Relaxed point defects in Sc2C (P-3m1)

Each is one defect in a periodic cell, named by the atoms that it adds and removes. Nearby atoms may have rearranged, and its site needn't be the most stable one. Unless it was free, the lattice is the bulk crystal's, which may come from another functional.

Fe in place of one Sc atom (C18FeSc35, net moment 4 μB), relaxed in r2SCAN:
54
Lattice="5.0069 -8.6723 0 -10.0139 0 0 -15.0208 8.6723 -11.2229" pbc="T T T"
C -16.686 -0.002 -11.211
C -13.356 -0.002 -11.211
C -15.021 2.881 -11.187
C -20.028 5.786 -11.211
C -16.698 5.787 -11.187
C -13.343 5.787 -11.187
Fe -20.028 1.927 -10.339
Sc -18.379 -0.911 -9.987
Sc -11.663 -0.911 -9.987
Sc -16.745 1.918 -9.987
Sc -13.296 1.918 -9.987
Sc -21.661 4.774 -9.987
Sc -18.394 4.774 -9.987
Sc -15.021 4.818 -9.962
Sc -20.028 7.709 -9.986
Sc -11.702 0.953 -6.854
Sc -8.326 0.953 -6.854
Sc -10.014 3.876 -6.854
Sc -13.35 -1.928 -6.832
Sc -10.014 -1.94 -6.826
Sc -6.677 -1.928 -6.832
Sc -15.021 0.965 -6.832
Sc -16.679 3.861 -6.826
Sc -13.363 3.861 -6.826
C -10.014 0.01 -5.651
C -11.674 2.886 -5.651
C -8.353 2.886 -5.651
C -11.683 -2.891 -5.595
C -8.345 -2.891 -5.595
C -5.007 -2.893 -5.607
C -13.35 0.001 -5.607
C -6.678 0.001 -5.607
C -15.021 2.891 -5.595
Sc -10.014 -3.854 -4.357
Sc -6.672 -3.861 -4.382
Sc -3.342 -3.861 -4.382
Sc -11.679 -0.957 -4.382
Sc -8.348 -0.957 -4.382
Sc -5.007 -0.964 -4.38
Sc -13.344 1.927 -4.382
Sc -10.014 1.927 -4.412
Sc -6.684 1.927 -4.382
Sc 0 -7.695 -1.2
Sc -5.007 -4.805 -1.248
Sc -1.675 -4.821 -1.184
Sc 1.675 -4.821 -1.184
Sc -6.688 -1.934 -1.2
Sc -3.326 -1.934 -1.2
Sc 0 -1.92 -1.184
Sc -8.333 0.957 -1.248
Sc -1.68 0.957 -1.248
C -5.007 -8.629 -0.007
C -6.639 -5.803 -0.007
C -3.375 -5.803 -0.007
